Relaxed crystal structures

K2LiVP2 (Ibam), relaxed in r2SCAN+rVV10:
{"group": "Ibam", "cell": {"a": 6.153, "b": 14.48, "c": 6.064}, "sites": [["V", "4a", 0, 0, 0.25], ["Li", "4b", 0.5, 0, 0.25], ["P", "8j", 0.2201, 0.0862, 0], ["K", "8j", 0.2214, 0.323, 0]]}

Na2V2P2O (I4/mmm), relaxed in r2SCAN+rVV10:
{"group": "I4/mmm", "cell": {"a": 3.934, "c": 14.507}, "sites": [["V", "4c", 0, 0.5, 0], ["O", "2a", 0, 0, 0], ["P", "4e", 0, 0, 0.3868], ["Na", "4e", 0, 0, 0.1815]]}

V2H(PO4) (I41/amd), relaxed in r2SCAN+rVV10:
{"group": "I4_1/amd", "origin": 2, "cell": {"a": 5.425, "c": 11.933}, "sites": [["V", "8c", 0, 0, 0], ["H", "4a", 0, 0.75, 0.125], ["P", "4b", 0, 0.25, 0.375], ["O", "16h", 0, 0.4868, 0.3049]]}

NbVP2S6 (C2), relaxed in r2SCAN+rVV10:
{"group": "C2", "cell": {"a": 5.915, "b": 10.252, "c": 6.754, "beta": 106.82}, "sites": [["V", "2a", 0, 0.333, 0], ["Nb", "2a", 0, 0.667, 0], ["P", "4c", 0.0567, 0.0002, 0.1697], ["S", "4c", 0.748, 0.9948, 0.2491], ["S", "4c", 0.2421, 0.1698, 0.2503], ["S", "4c", 0.2575, 0.8355, 0.2495]]}
